Relaxed structures from a DFT study of an adlayer of (CH3)3CN on N-terminated ε-TaN(10-11)

They can include metastable forms and reference structures, such as a clean host or a free molecule. Learned potentials proposed many of the starting structures, and made any amorphous part.

A slab (C20H45N89Ta84), relaxed in rev-vdW-DF2 with the first 98 atoms held:
238
Lattice="14.9646 0 0 -5.2147 13.088 0 0 0 27.5" pbc="T T F"
N 11.251 1.442 6
N 1.955 3.312 6
N 7.623 5.182 6
N -1.673 7.051 6
N 3.996 8.921 6
N 9.664 10.791 6
N 0.368 12.661 6
Ta 7.607 0.112 6.553
Ta 13.276 1.981 6.553
Ta 3.98 3.851 6.553
Ta 9.648 5.721 6.553
Ta 0.352 7.59 6.553
Ta 6.02 9.46 6.553
Ta -3.276 11.33 6.553
N 3.023 0.073 6.961
Ta 1.599 1.541 6.961
N 8.692 1.943 6.961
Ta 7.267 3.411 6.961
N -0.604 3.812 6.961
Ta -2.029 5.281 6.961
N 5.064 5.682 6.961
Ta 3.64 7.15 6.961
N 10.732 7.552 6.961
Ta 9.308 9.02 6.961
N 1.436 9.422 6.961
Ta 0.012 10.89 6.961
N 7.105 11.291 6.961
Ta 5.68 12.76 6.961
Ta 4.886 1.101 7.369
Ta 10.555 2.971 7.369
Ta 1.259 4.841 7.369
Ta 6.927 6.711 7.369
Ta -2.369 8.58 7.369
Ta 3.3 10.45 7.369
Ta 8.968 12.32 7.369
N -0.182 1.239 7.922
N 5.487 3.109 7.922
N 11.155 4.979 7.922
N 1.859 6.848 7.922
N 7.527 8.718 7.922
N -1.769 10.588 7.922
N 3.9 12.457 7.922
N 6.716 0.673 8.447
N 12.385 2.542 8.447
N 3.089 4.412 8.447
N 8.757 6.282 8.447
N -0.539 8.151 8.447
N 5.129 10.021 8.447
N -4.167 11.891 8.447
Ta 8.741 1.212 9
Ta -0.555 3.081 9
Ta 5.113 4.951 9
Ta 10.782 6.821 9
Ta 1.486 8.69 9
Ta 7.154 10.56 9
Ta -2.142 12.43 9
Ta 12.029 0.772 9.408
N 4.157 1.173 9.408
Ta 2.733 2.641 9.408
N 9.826 3.043 9.408
Ta 8.401 4.511 9.408
N 0.529 4.912 9.408
Ta -0.895 6.381 9.408
N 6.198 6.782 9.408
Ta 4.773 8.251 9.408
N -3.098 8.652 9.408
Ta 10.442 10.12 9.408
N 2.57 10.521 9.408
Ta 1.146 11.99 9.408
N 8.239 12.391 9.408
Ta 0.352 0.332 9.816
Ta 6.02 2.201 9.816
Ta 11.689 4.071 9.816
Ta 2.393 5.941 9.816
Ta 8.061 7.811 9.816
Ta -1.235 9.68 9.816
Ta 4.433 11.55 9.816
N 10.248 0.469 10.369
N 0.952 2.339 10.369
N 6.62 4.209 10.369
N 12.289 6.078 10.369
N 2.993 7.948 10.369
N 8.661 9.818 10.369
N -0.635 11.688 10.369
N 7.85 1.772 10.894
N -1.446 3.642 10.894
N 4.223 5.512 10.894
N 9.891 7.382 10.894
N 0.595 9.251 10.894
N 6.263 11.121 10.894
N -3.033 12.991 10.894
Ta 4.206 0.442 11.447
Ta 9.875 2.312 11.447
Ta 0.579 4.181 11.447
Ta 6.247 6.051 11.447
Ta -3.049 7.921 11.447
Ta 2.619 9.79 11.447
Ta 8.288 11.66 11.447
Ta 7.517 0 11.847
Ta -3.373 11.215 11.848
N 14.596 0.402 11.865
Ta 13.17 1.872 11.865
N 5.292 2.278 11.862
Ta 3.863 3.743 11.866
N 10.963 4.132 11.871
Ta 9.54 5.608 11.862
N 1.665 6.002 11.875
Ta 0.247 7.473 11.856
N 7.33 7.882 11.879
Ta 5.908 9.345 11.861
N -1.958 9.747 11.865
N 3.718 11.62 11.868
Ta 1.484 1.442 12.275
Ta 7.141 3.317 12.268
Ta 12.803 5.17 12.26
Ta 3.501 7.032 12.266
Ta 9.183 8.903 12.287
Ta -0.096 10.784 12.274
Ta 5.57 12.66 12.27
N 11.383 1.575 12.805
N 2.076 3.456 12.812
N 7.739 5.332 12.801
N -1.552 7.18 12.794
N 4.116 9.047 12.803
N 9.823 10.921 12.805
N 0.537 12.804 12.794
N 3.337 0.97 13.288
N 8.984 2.84 13.275
N -0.344 4.712 13.281
N 5.327 6.587 13.273
N 11.011 8.435 13.335
N 1.723 10.316 13.331
N 7.411 12.182 13.287
Ta 5.419 1.571 13.915
Ta 11.074 3.365 13.937
Ta -1.88 9.066 13.933
Ta 3.812 10.921 13.949
Ta 9.499 12.778 13.92
Ta 1.746 5.221 13.977
Ta 7.408 7.124 13.954
Ta 1.29 8.516 14.248
N 0.749 1.573 14.319
Ta -0.709 2.947 14.313
N 6.417 3.472 14.339
N 12.058 5.249 14.318
Ta 10.582 6.628 14.256
N 2.752 7.11 14.316
N -0.801 10.913 14.327
N 4.857 12.78 14.314
Ta 8.634 1.103 14.368
Ta 4.948 4.849 14.358
N 8.449 9.006 14.354
Ta 7.015 10.442 14.369
Ta -2.248 12.319 14.368
Ta 8.374 4.319 14.642
Ta -1.032 6.254 14.643
Ta 4.653 8.127 14.646
Ta 10.414 10.072 14.612
Ta 1.116 11.956 14.597
Ta 12.029 0.574 14.671
Ta 2.743 2.442 14.678
N -0.435 8.132 15.144
N 6.842 0.714 15.171
N 12.532 2.477 15.19
N 3.224 4.331 15.213
N 8.878 6.198 15.175
N 5.238 9.998 15.172
N -4.05 11.913 15.158
N 0.274 5.001 15.616
N 5.769 6.654 15.632
N 9.292 2.839 15.717
N 3.439 0.884 15.799
N 7.603 12.109 15.771
H 8.6 9.796 16.861
H 0.395 12.597 16.917
H 11.012 1.116 16.967
H 3.727 7.52 17.047
H 9.935 11.013 17.023
H -1.082 11.541 16.956
H 11.531 3.553 17.134
C 0.332 5.083 17.095
H 2.387 5.742 17.149
C 5.767 6.706 17.126
H 14.604 0.364 17.242
H 9.33 0.519 17.171
C 3.743 0.607 17.221
H 5.386 2.021 17.24
C 9.541 2.698 17.172
H -1.27 6.586 17.192
H 1.199 7.08 17.19
H 7.419 8.111 17.234
C 7.921 11.857 17.202
H -0.152 2.97 17.342
H 1.603 3.345 17.298
H 6.058 4.551 17.253
H -1.838 4.871 17.268
H 10.228 4.754 17.391
H 4.365 5.059 17.417
H 4.997 8.755 17.369
C 8.937 10.709 17.383
C -0.599 12.435 17.385
C 10.052 1.294 17.485
H 7.442 2.251 17.521
H 7.912 6.427 17.457
C 10.571 3.735 17.636
C -1.047 5.568 17.581
C 1.418 6.062 17.551
C 4.687 7.718 17.566
H 6.284 10.464 17.567
H -3.318 12.586 17.555
C 0.621 3.691 17.661
C 5.4 5.324 17.677
C 7.12 7.153 17.684
C 13.725 0.045 17.821
H 12.992 0.866 17.815
C 4.475 1.814 17.819
H 3.834 2.708 17.782
H 7.897 3.959 17.816
H 5.827 12.154 17.79
H 1.768 1.236 17.903
C 8.222 2.914 17.923
C 6.638 11.435 17.941
C 2.427 0.362 17.978
H 9.043 10.447 18.448
H -0.407 12.229 18.45
H 10.242 1.166 18.563
H 4.467 7.635 18.644
H 10.72 3.671 18.726
H -1.088 5.66 18.679
H 1.476 6.093 18.651
H 0.648 3.7 18.763
H 5.505 5.294 18.774
H 7.054 7.289 18.776
H 4.757 1.63 18.869
H 8.825 12.958 18.863
H 2.63 0.17 19.044
H 8.341 2.708 18.999
H 6.838 11.347 19.021

A slab (C20H45N89Ta84), relaxed in rev-vdW-DF2 with the first 98 atoms held:
238
Lattice="14.9646 0 0 -5.2147 13.088 0 0 0 27.5" pbc="T T F"
N 11.251 1.442 6
N 1.955 3.312 6
N 7.623 5.182 6
N -1.673 7.051 6
N 3.996 8.921 6
N 9.664 10.791 6
N 0.368 12.661 6
Ta 7.607 0.112 6.553
Ta 13.276 1.981 6.553
Ta 3.98 3.851 6.553
Ta 9.648 5.721 6.553
Ta 0.352 7.59 6.553
Ta 6.02 9.46 6.553
Ta -3.276 11.33 6.553
N 3.023 0.073 6.961
Ta 1.599 1.541 6.961
N 8.692 1.943 6.961
Ta 7.267 3.411 6.961
N -0.604 3.812 6.961
Ta -2.029 5.281 6.961
N 5.064 5.682 6.961
Ta 3.64 7.15 6.961
N 10.732 7.552 6.961
Ta 9.308 9.02 6.961
N 1.436 9.422 6.961
Ta 0.012 10.89 6.961
N 7.105 11.291 6.961
Ta 5.68 12.76 6.961
Ta 4.886 1.101 7.369
Ta 10.555 2.971 7.369
Ta 1.259 4.841 7.369
Ta 6.927 6.711 7.369
Ta -2.369 8.58 7.369
Ta 3.3 10.45 7.369
Ta 8.968 12.32 7.369
N -0.182 1.239 7.922
N 5.487 3.109 7.922
N 11.155 4.979 7.922
N 1.859 6.848 7.922
N 7.527 8.718 7.922
N -1.769 10.588 7.922
N 3.9 12.457 7.922
N 6.716 0.673 8.447
N 12.385 2.542 8.447
N 3.089 4.412 8.447
N 8.757 6.282 8.447
N -0.539 8.151 8.447
N 5.129 10.021 8.447
N -4.167 11.891 8.447
Ta 8.741 1.212 9
Ta -0.555 3.081 9
Ta 5.113 4.951 9
Ta 10.782 6.821 9
Ta 1.486 8.69 9
Ta 7.154 10.56 9
Ta -2.142 12.43 9
Ta 12.029 0.772 9.408
N 4.157 1.173 9.408
Ta 2.733 2.641 9.408
N 9.826 3.043 9.408
Ta 8.401 4.511 9.408
N 0.529 4.912 9.408
Ta -0.895 6.381 9.408
N 6.198 6.782 9.408
Ta 4.773 8.251 9.408
N -3.098 8.652 9.408
Ta 10.442 10.12 9.408
N 2.57 10.521 9.408
Ta 1.146 11.99 9.408
N 8.239 12.391 9.408
Ta 0.352 0.332 9.816
Ta 6.02 2.201 9.816
Ta 11.689 4.071 9.816
Ta 2.393 5.941 9.816
Ta 8.061 7.811 9.816
Ta -1.235 9.68 9.816
Ta 4.433 11.55 9.816
N 10.248 0.469 10.369
N 0.952 2.339 10.369
N 6.62 4.209 10.369
N 12.289 6.078 10.369
N 2.993 7.948 10.369
N 8.661 9.818 10.369
N -0.635 11.688 10.369
N 7.85 1.772 10.894
N -1.446 3.642 10.894
N 4.223 5.512 10.894
N 9.891 7.382 10.894
N 0.595 9.251 10.894
N 6.263 11.121 10.894
N -3.033 12.991 10.894
Ta 4.206 0.442 11.447
Ta 9.875 2.312 11.447
Ta 0.579 4.181 11.447
Ta 6.247 6.051 11.447
Ta -3.049 7.921 11.447
Ta 2.619 9.79 11.447
Ta 8.288 11.66 11.447
Ta 0.26 7.478 11.845
Ta 7.495 0 11.859
N 14.592 0.392 11.876
Ta 13.173 1.865 11.857
N 5.291 2.271 11.882
Ta 3.87 3.735 11.862
N 10.964 4.138 11.867
Ta 9.549 5.606 11.85
N 1.675 6.012 11.868
N 7.34 7.881 11.868
Ta 5.916 9.349 11.859
N -1.961 9.757 11.86
Ta -3.392 11.223 11.869
N 3.705 11.614 11.859
Ta 1.462 1.426 12.264
Ta 7.142 3.29 12.288
Ta 12.825 5.172 12.274
Ta 3.527 7.05 12.269
Ta 9.192 8.92 12.277
Ta -0.107 10.797 12.271
Ta 5.549 12.655 12.253
N 11.375 1.574 12.796
N 2.077 3.441 12.797
N 7.78 5.313 12.807
N -1.507 7.191 12.792
N 4.135 9.051 12.792
N 9.782 10.933 12.816
N 0.483 12.809 12.805
N 3.28 0.971 13.276
N 8.969 2.823 13.337
N -0.32 4.702 13.33
N 5.363 6.578 13.286
N 11.046 8.449 13.29
N 1.747 10.313 13.298
N 7.368 12.2 13.266
Ta 11.043 3.456 13.938
Ta 7.446 7.168 13.925
Ta -1.837 9.049 13.915
Ta 3.85 10.86 13.911
Ta 5.366 1.498 13.976
Ta 1.766 5.312 13.95
Ta 9.459 12.705 13.964
Ta 8.538 1.01 14.259
N 0.714 1.498 14.324
Ta -0.751 2.901 14.253
N 12.119 5.301 14.331
N 2.81 7.171 14.311
N 8.454 9.057 14.326
Ta 7.021 10.459 14.344
N -0.85 10.94 14.312
Ta -2.323 12.3 14.317
N 4.82 12.744 14.31
N 6.405 3.392 14.351
Ta 4.976 4.839 14.364
Ta 10.667 6.706 14.369
Ta 1.368 8.576 14.379
Ta 11.902 0.642 14.635
Ta 2.605 2.526 14.64
Ta 8.369 4.458 14.615
Ta -0.931 6.341 14.597
Ta 4.756 8.075 14.669
Ta 10.451 9.914 14.681
Ta 1.132 11.764 14.681
N 6.845 0.571 15.186
N 12.491 2.511 15.155
N 3.198 4.396 15.169
N 8.868 6.303 15.155
N -0.439 8.181 15.17
N 5.277 9.989 15.185
N -4.035 11.808 15.211
N 3.885 1.215 15.61
N 7.89 12.325 15.596
N 5.596 6.527 15.754
N 11.137 8.354 15.805
N 1.753 10.266 15.85
H 6.665 4.232 16.774
H -1.617 7.048 16.93
H 11.901 5.951 16.976
H 3.908 8.998 16.97
C 3.947 1.227 17.094
H 7.962 5.464 17.052
H 2.461 7.918 17.055
C 7.926 12.376 17.082
H 11.542 0.8 17.172
H 1.767 1.281 17.218
H 14.065 1.262 17.189
H 6.081 1.643 17.24
H 5.03 3.086 17.243
C 5.931 6.27 17.182
H 7.407 7.853 17.21
C 11.446 8.089 17.229
H -1.939 9.576 17.238
H 5.755 12.174 17.201
H -0.218 12.432 17.18
H -4.969 12.974 17.226
H 2.549 2.904 17.302
C 2.03 10.041 17.281
H 7.417 10.267 17.299
H 9.175 10.624 17.269
H 3.656 11.478 17.338
H -2.001 12.264 17.264
C 6.958 5.126 17.352
C -2.604 6.86 17.399
H 4.181 4.988 17.482
C 2.937 8.825 17.466
C 6.541 12.862 17.549
C 14.232 0.243 17.574
C 2.631 1.842 17.607
C 5.128 2.054 17.602
H 9.65 6.906 17.573
H 0.236 8.851 17.596
C 8.194 10.975 17.63
C -1.141 12.875 17.588
C 6.532 7.54 17.798
H 5.801 8.363 17.802
C -2.835 9.327 17.823
H -3.516 10.193 17.795
H 2.074 12.172 17.774
C 4.652 5.869 17.938
H 3.915 6.676 17.916
H 9.448 8.638 17.915
H 0.015 10.578 17.948
C 2.714 11.281 17.873
C 10.144 7.794 17.99
C 0.717 9.742 18.024
H 7.021 4.809 18.405
H -2.407 6.665 18.465
H 3.141 8.645 18.533
H 6.479 12.937 18.647
H 14.238 0.289 18.675
H 2.571 1.828 18.707
H 5.137 2.08 18.704
H 8.216 10.967 18.732
H -1.081 12.828 18.688
H 6.857 7.361 18.836
H -2.534 9.155 18.869
H 2.942 11.132 18.94
H 4.889 5.644 18.99
H 10.36 7.614 19.055
H 0.923 9.558 19.091

A slab (C20H45N89Ta84), relaxed in rev-vdW-DF2 with the first 98 atoms held:
238
Lattice="14.9646 0 0 -5.2147 13.088 0 0 0 27.5" pbc="T T F"
N 11.251 1.442 6
N 1.955 3.312 6
N 7.623 5.182 6
N -1.673 7.051 6
N 3.996 8.921 6
N 9.664 10.791 6
N 0.368 12.661 6
Ta 7.607 0.112 6.553
Ta 13.276 1.981 6.553
Ta 3.98 3.851 6.553
Ta 9.648 5.721 6.553
Ta 0.352 7.59 6.553
Ta 6.02 9.46 6.553
Ta -3.276 11.33 6.553
N 3.023 0.073 6.961
Ta 1.599 1.541 6.961
N 8.692 1.943 6.961
Ta 7.267 3.411 6.961
N -0.604 3.812 6.961
Ta -2.029 5.281 6.961
N 5.064 5.682 6.961
Ta 3.64 7.15 6.961
N 10.732 7.552 6.961
Ta 9.308 9.02 6.961
N 1.436 9.422 6.961
Ta 0.012 10.89 6.961
N 7.105 11.291 6.961
Ta 5.68 12.76 6.961
Ta 4.886 1.101 7.369
Ta 10.555 2.971 7.369
Ta 1.259 4.841 7.369
Ta 6.927 6.711 7.369
Ta -2.369 8.58 7.369
Ta 3.3 10.45 7.369
Ta 8.968 12.32 7.369
N -0.182 1.239 7.922
N 5.487 3.109 7.922
N 11.155 4.979 7.922
N 1.859 6.848 7.922
N 7.527 8.718 7.922
N -1.769 10.588 7.922
N 3.9 12.457 7.922
N 6.716 0.673 8.447
N 12.385 2.542 8.447
N 3.089 4.412 8.447
N 8.757 6.282 8.447
N -0.539 8.151 8.447
N 5.129 10.021 8.447
N -4.167 11.891 8.447
Ta 8.741 1.212 9
Ta -0.555 3.081 9
Ta 5.113 4.951 9
Ta 10.782 6.821 9
Ta 1.486 8.69 9
Ta 7.154 10.56 9
Ta -2.142 12.43 9
Ta 12.029 0.772 9.408
N 4.157 1.173 9.408
Ta 2.733 2.641 9.408
N 9.826 3.043 9.408
Ta 8.401 4.511 9.408
N 0.529 4.912 9.408
Ta -0.895 6.381 9.408
N 6.198 6.782 9.408
Ta 4.773 8.251 9.408
N -3.098 8.652 9.408
Ta 10.442 10.12 9.408
N 2.57 10.521 9.408
Ta 1.146 11.99 9.408
N 8.239 12.391 9.408
Ta 0.352 0.332 9.816
Ta 6.02 2.201 9.816
Ta 11.689 4.071 9.816
Ta 2.393 5.941 9.816
Ta 8.061 7.811 9.816
Ta -1.235 9.68 9.816
Ta 4.433 11.55 9.816
N 10.248 0.469 10.369
N 0.952 2.339 10.369
N 6.62 4.209 10.369
N 12.289 6.078 10.369
N 2.993 7.948 10.369
N 8.661 9.818 10.369
N -0.635 11.688 10.369
N 7.85 1.772 10.894
N -1.446 3.642 10.894
N 4.223 5.512 10.894
N 9.891 7.382 10.894
N 0.595 9.251 10.894
N 6.263 11.121 10.894
N -3.033 12.991 10.894
Ta 4.206 0.442 11.447
Ta 9.875 2.312 11.447
Ta 0.579 4.181 11.447
Ta 6.247 6.051 11.447
Ta -3.049 7.921 11.447
Ta 2.619 9.79 11.447
Ta 8.288 11.66 11.447
Ta 13.184 1.869 11.845
Ta 2.294 13.085 11.85
N 14.598 0.403 11.868
N 5.3 2.272 11.868
Ta 3.876 3.74 11.859
N 10.963 4.148 11.86
Ta 9.532 5.614 11.869
N 1.664 6.004 11.859
Ta 0.24 7.479 11.859
N 7.336 7.871 11.876
Ta 5.918 9.344 11.856
N -1.964 9.75 11.881
Ta -3.385 11.213 11.862
N 3.709 11.617 11.867
Ta 1.487 1.441 12.269
Ta 7.152 3.311 12.277
Ta 12.817 5.188 12.271
Ta 3.508 7.045 12.253
Ta 9.171 8.905 12.264
Ta -0.113 10.769 12.288
Ta 5.57 12.651 12.274
N 11.417 1.582 12.792
N 2.095 3.442 12.792
N 7.741 5.324 12.816
N -1.558 7.2 12.805
N 4.119 9.053 12.796
N 9.786 10.92 12.797
N 0.524 12.792 12.807
N 3.322 0.969 13.286
N 9.005 2.84 13.29
N -0.294 4.705 13.298
N 5.327 6.591 13.265
N 10.989 8.45 13.276
N 1.714 10.302 13.337
N 7.389 12.18 13.33
Ta 5.405 1.558 13.925
Ta 11.086 3.44 13.915
Ta 1.809 5.251 13.911
Ta 3.787 10.934 13.938
Ta 7.418 7.096 13.964
Ta -1.889 8.977 13.976
Ta 9.476 12.791 13.95
N 0.769 1.562 14.311
N 6.414 3.448 14.326
Ta 4.98 4.85 14.344
N 12.073 5.331 14.312
Ta 10.601 6.691 14.317
N 2.779 7.135 14.31
Ta 1.282 8.489 14.259
N 8.423 8.976 14.324
Ta 6.958 10.38 14.253
N 4.863 12.779 14.331
Ta 8.626 1.096 14.368
Ta -0.673 2.967 14.379
N -0.851 10.871 14.351
Ta -2.28 12.318 14.364
Ta 11.993 0.732 14.597
Ta 4.646 8.12 14.634
Ta 10.314 10.005 14.639
Ta 1.114 11.937 14.615
Ta 2.716 2.466 14.668
Ta 8.411 4.305 14.681
Ta -0.909 6.155 14.68
N 6.828 0.694 15.155
N 12.485 2.572 15.169
N 3.236 4.38 15.185
N 8.888 6.199 15.211
N -0.41 8.05 15.186
N 5.235 9.989 15.155
N -4.057 11.874 15.17
N 5.848 6.715 15.596
N -3.371 8.691 15.609
N 3.556 0.917 15.753
N 9.097 2.743 15.803
N -0.283 4.657 15.847
H -0.592 11.708 16.775
H 11.307 1.433 16.923
H 9.86 0.336 16.971
H 1.873 3.395 16.97
H 0.706 12.939 17.049
H 0.428 2.313 17.055
C 5.888 6.763 17.082
C -3.309 8.704 17.093
C 3.891 0.661 17.181
H 5.371 2.241 17.204
C 9.407 2.475 17.227
H 10.988 3.959 17.236
H 3.719 6.539 17.206
H -2.251 6.827 17.179
H 7.951 7.38 17.22
H 4.274 8.258 17.176
H 6.792 8.746 17.191
H 9.476 8.75 17.217
H -1.177 9.13 17.236
H -2.234 10.568 17.241
C -0.008 4.434 17.278
H 5.402 4.648 17.294
H 7.155 5.025 17.263
H 1.614 5.876 17.333
H 10.931 6.651 17.265
H 10.251 10.377 17.3
C 10.321 1.245 17.394
C -0.298 12.603 17.351
C 0.901 3.221 17.466
H -3.077 12.473 17.482
H 7.609 1.294 17.571
H 13.167 3.239 17.593
C 6.171 5.364 17.626
C 4.499 7.234 17.552
C 11.789 7.266 17.588
C 6.97 7.728 17.572
C 10.338 9.315 17.605
C -2.131 9.537 17.6
C 4.495 1.931 17.793
H 3.767 2.755 17.797
C 10.092 3.712 17.822
H 9.412 4.578 17.795
H 0.031 6.566 17.769
C 2.612 0.264 17.938
H 1.879 1.074 17.918
H 7.411 3.025 17.917
H 12.938 4.966 17.938
C 0.673 5.677 17.869
C 8.105 2.18 17.989
C -1.321 4.133 18.019
H -0.234 12.288 18.404
H 10.519 1.049 18.46
H 1.104 3.042 18.534
H 6.194 5.354 18.728
H 11.851 7.22 18.688
H 4.439 7.308 18.651
H 6.981 7.77 18.673
H 10.278 9.302 18.706
H -2.121 9.563 18.702
H 4.822 1.753 18.831
H 10.393 3.539 18.868
H 0.901 5.529 18.936
H 2.851 0.036 18.989
H 8.323 1.998 19.053
H -1.117 3.953 19.087

A slab (C20H45N89Ta84), relaxed in rev-vdW-DF2 with the first 98 atoms held:
238
Lattice="14.9646 0 0 -5.2147 13.088 0 0 0 27.5" pbc="T T F"
N 11.251 1.442 6
N 1.955 3.312 6
N 7.623 5.182 6
N -1.673 7.051 6
N 3.996 8.921 6
N 9.664 10.791 6
N 0.368 12.661 6
Ta 7.607 0.112 6.553
Ta 13.276 1.981 6.553
Ta 3.98 3.851 6.553
Ta 9.648 5.721 6.553
Ta 0.352 7.59 6.553
Ta 6.02 9.46 6.553
Ta -3.276 11.33 6.553
N 3.023 0.073 6.961
Ta 1.599 1.541 6.961
N 8.692 1.943 6.961
Ta 7.267 3.411 6.961
N -0.604 3.812 6.961
Ta -2.029 5.281 6.961
N 5.064 5.682 6.961
Ta 3.64 7.15 6.961
N 10.732 7.552 6.961
Ta 9.308 9.02 6.961
N 1.436 9.422 6.961
Ta 0.012 10.89 6.961
N 7.105 11.291 6.961
Ta 5.68 12.76 6.961
Ta 4.886 1.101 7.369
Ta 10.555 2.971 7.369
Ta 1.259 4.841 7.369
Ta 6.927 6.711 7.369
Ta -2.369 8.58 7.369
Ta 3.3 10.45 7.369
Ta 8.968 12.32 7.369
N -0.182 1.239 7.922
N 5.487 3.109 7.922
N 11.155 4.979 7.922
N 1.859 6.848 7.922
N 7.527 8.718 7.922
N -1.769 10.588 7.922
N 3.9 12.457 7.922
N 6.716 0.673 8.447
N 12.385 2.542 8.447
N 3.089 4.412 8.447
N 8.757 6.282 8.447
N -0.539 8.151 8.447
N 5.129 10.021 8.447
N -4.167 11.891 8.447
Ta 8.741 1.212 9
Ta -0.555 3.081 9
Ta 5.113 4.951 9
Ta 10.782 6.821 9
Ta 1.486 8.69 9
Ta 7.154 10.56 9
Ta -2.142 12.43 9
Ta 12.029 0.772 9.408
N 4.157 1.173 9.408
Ta 2.733 2.641 9.408
N 9.826 3.043 9.408
Ta 8.401 4.511 9.408
N 0.529 4.912 9.408
Ta -0.895 6.381 9.408
N 6.198 6.782 9.408
Ta 4.773 8.251 9.408
N -3.098 8.652 9.408
Ta 10.442 10.12 9.408
N 2.57 10.521 9.408
Ta 1.146 11.99 9.408
N 8.239 12.391 9.408
Ta 0.352 0.332 9.816
Ta 6.02 2.201 9.816
Ta 11.689 4.071 9.816
Ta 2.393 5.941 9.816
Ta 8.061 7.811 9.816
Ta -1.235 9.68 9.816
Ta 4.433 11.55 9.816
N 10.248 0.469 10.369
N 0.952 2.339 10.369
N 6.62 4.209 10.369
N 12.289 6.078 10.369
N 2.993 7.948 10.369
N 8.661 9.818 10.369
N -0.635 11.688 10.369
N 7.85 1.772 10.894
N -1.446 3.642 10.894
N 4.223 5.512 10.894
N 9.891 7.382 10.894
N 0.595 9.251 10.894
N 6.263 11.121 10.894
N -3.033 12.991 10.894
Ta 4.206 0.442 11.447
Ta 9.875 2.312 11.447
Ta 0.579 4.181 11.447
Ta 6.247 6.051 11.447
Ta -3.049 7.921 11.447
Ta 2.619 9.79 11.447
Ta 8.288 11.66 11.447
Ta 9.549 5.606 11.85
Ta 0.26 7.478 11.845
Ta 7.495 0 11.859
N 14.592 0.393 11.876
Ta 13.173 1.865 11.857
N 5.291 2.271 11.882
Ta 3.87 3.735 11.863
N 10.964 4.138 11.867
N 1.675 6.012 11.868
N 7.34 7.881 11.868
Ta 5.917 9.349 11.86
N -1.961 9.757 11.86
Ta -3.392 11.223 11.869
N 3.705 11.613 11.859
Ta 1.462 1.426 12.264
Ta 7.142 3.29 12.288
Ta 12.825 5.172 12.274
Ta 3.527 7.05 12.269
Ta 9.192 8.92 12.277
Ta -0.107 10.797 12.271
Ta 5.549 12.655 12.253
N 11.375 1.574 12.796
N 2.077 3.441 12.797
N 7.78 5.313 12.807
N -1.507 7.191 12.792
N 4.135 9.051 12.792
N 9.781 10.933 12.816
N 0.483 12.809 12.805
N 3.28 0.97 13.277
N 8.969 2.823 13.337
N -0.32 4.702 13.33
N 5.363 6.578 13.286
N 11.046 8.449 13.29
N 1.747 10.314 13.298
N 7.368 12.2 13.266
Ta 11.043 3.455 13.938
Ta 7.446 7.168 13.925
Ta -1.837 9.049 13.915
Ta 3.85 10.86 13.911
Ta 5.366 1.498 13.977
Ta 1.766 5.313 13.95
Ta 9.458 12.705 13.964
Ta 8.538 1.01 14.259
N 0.714 1.497 14.325
Ta -0.75 2.901 14.253
N 12.119 5.301 14.331
N 2.81 7.171 14.311
N 8.454 9.057 14.326
Ta 7.021 10.459 14.344
N -0.85 10.939 14.312
Ta -2.324 12.298 14.315
N 4.82 12.744 14.31
N 6.405 3.393 14.351
Ta 4.976 4.839 14.364
Ta 10.666 6.706 14.369
Ta 1.368 8.576 14.379
Ta 11.901 0.642 14.635
Ta 2.605 2.526 14.64
Ta 8.369 4.458 14.615
Ta -0.93 6.341 14.597
Ta 4.756 8.075 14.669
Ta 10.451 9.913 14.681
Ta 1.131 11.764 14.68
N 6.846 0.571 15.186
N 12.491 2.511 15.155
N 3.198 4.397 15.169
N 8.869 6.303 15.155
N -0.438 8.181 15.17
N 5.277 9.989 15.185
N -4.035 11.807 15.21
N 3.891 1.224 15.613
N 7.892 12.328 15.596
N 5.598 6.527 15.753
N 11.137 8.353 15.805
N 1.756 10.267 15.848
H 6.671 4.234 16.772
H -1.619 7.045 16.927
H 11.899 5.949 16.975
H 3.91 9 16.969
C 3.956 1.236 17.096
H 7.965 5.468 17.056
H 2.463 7.921 17.056
C 7.931 12.382 17.082
H 11.539 0.798 17.17
H 1.776 1.292 17.225
H 14.06 1.272 17.186
H 6.09 1.649 17.238
H 5.041 3.093 17.243
C 5.933 6.271 17.182
H 7.408 7.855 17.208
C 11.447 8.088 17.229
H -1.936 9.572 17.235
H 5.76 12.17 17.205
H -0.21 12.441 17.178
H -4.968 12.989 17.221
H 2.56 2.914 17.309
C 2.032 10.043 17.28
H 7.432 10.269 17.301
H 9.188 10.637 17.271
H 3.658 11.482 17.333
H -1.993 12.273 17.266
C 6.961 5.128 17.352
C -2.605 6.857 17.398
H 4.184 4.987 17.482
C 2.939 8.828 17.466
C 6.543 12.862 17.55
C 14.232 0.254 17.571
C 2.642 1.852 17.612
C 5.139 2.061 17.603
H 9.648 6.908 17.576
H 0.239 8.854 17.596
C 8.205 10.983 17.631
C -1.132 12.883 17.589
C 6.533 7.542 17.796
H 5.802 8.364 17.8
C -2.832 9.325 17.823
H -3.512 10.192 17.795
H 2.076 12.175 17.772
C 4.653 5.87 17.937
H 3.915 6.676 17.912
H 9.45 8.64 17.918
H 0.017 10.582 17.943
C 2.717 11.285 17.87
C 10.145 7.795 17.991
C 0.719 9.746 18.022
H 7.021 4.809 18.405
H -2.407 6.662 18.464
H 3.143 8.648 18.534
H 6.483 12.94 18.648
H 14.24 0.301 18.672
H 2.583 1.836 18.713
H 5.149 2.087 18.705
H 8.226 10.976 18.734
H -1.07 12.836 18.689
H 6.858 7.364 18.834
H -2.53 9.153 18.868
H 2.946 11.136 18.937
H 4.89 5.647 18.989
H 10.362 7.616 19.056
H 0.924 9.565 19.089
